Relaxed crystal structures

Sn16OTe15 (Im-3m), relaxed in HSEsol:
{"group": "Im-3m", "cell": {"a": 12.392}, "sites": [["O", "2a", 0, 0, 0], ["Te", "6b", 0, 0.5, 0.5], ["Te", "24h", 0, 0.2497, 0.2497], ["Sn", "12e", 0.2148, 0, 0], ["Sn", "8c", 0.25, 0.25, 0.25], ["Sn", "12d", 0.25, 0, 0.5]]}

Sn14Te13S (R3), relaxed in HSEsol:
{"group": "R3", "cell": {"a": 11.655, "c": 22.109}, "sites": [["S", "3a", 0, 0, -0.0105], ["Te", "3a", 0, 0, 0.4987], ["Te", "9b", 0.1949, 0.2397, 0.1678], ["Te", "9b", 0.8039, 0.7611, 0.8302], ["Te", "9b", 0.2839, 0.8577, -0.0013], ["Te", "9b", 0.7165, 0.1427, -0.0008], ["Sn", "9b", 0.2329, 0.0444, 0.0918], ["Sn", "9b", 0.7798, 0.9554, 0.9283], ["Sn", "3a", 0, 0, 0.258], ["Sn", "3a", 0, 0, 0.755], ["Sn", "9b", 0.3809, 0.4755, 0.0909], ["Sn", "9b", 0.6161, 0.5211, 0.9246]]}

Sn14Te13S (R-3), relaxed in HSEsol:
{"group": "R-3", "cell": {"a": 11.679, "c": 21.653}, "sites": [["S", "3a", 0, 0, 0], ["Te", "3b", 0, 0, 0.5], ["Te", "18f", 0.1985, 0.2396, 0.1691], ["Te", "18f", 0.2832, 0.8562, -0.0004], ["Sn", "18f", 0.2243, 0.043, 0.0798], ["Sn", "6c", 0, 0, 0.2497], ["Sn", "18f", 0.3829, 0.4763, 0.0838]]}

Sn14RuTe13 (R-3), relaxed in PBEsol:
{"group": "R-3", "cell": {"a": 11.589, "c": 21.27}, "sites": [["Sn", "6c", 0, 0, 0.2501], ["Sn", "18f", 0.0277, 0.1938, 0.9252], ["Sn", "18f", 0.0548, 0.2424, 0.4165], ["Ru", "3a", 0, 0, 0], ["Te", "3b", 0, 0, 0.5], ["Te", "18f", 0.0329, 0.2412, 0.1711], ["Te", "18f", 0.0513, 0.2393, 0.667]]}

BiSn13PTe13 (R3), relaxed in HSEsol:
{"group": "R3", "cell": {"a": 11.658, "c": 21.939}, "sites": [["P", "3a", 0, 0, 0.0003], ["Te", "3a", 0, 0, 0.498], ["Te", "9b", 0.1937, 0.2384, 0.1662], ["Te", "9b", 0.8028, 0.761, 0.8309], ["Te", "9b", 0.2837, 0.8567, -0.0017], ["Te", "9b", 0.7159, 0.1447, -0.0015], ["Sn", "9b", 0.2196, 0.0396, 0.0871], ["Sn", "9b", 0.789, 0.957, 0.9311], ["Sn", "3a", 0, 0, 0.2557], ["Bi", "3a", 0, 0, 0.7577], ["Sn", "9b", 0.382, 0.476, 0.0902], ["Sn", "9b", 0.6136, 0.5215, 0.9236]]}
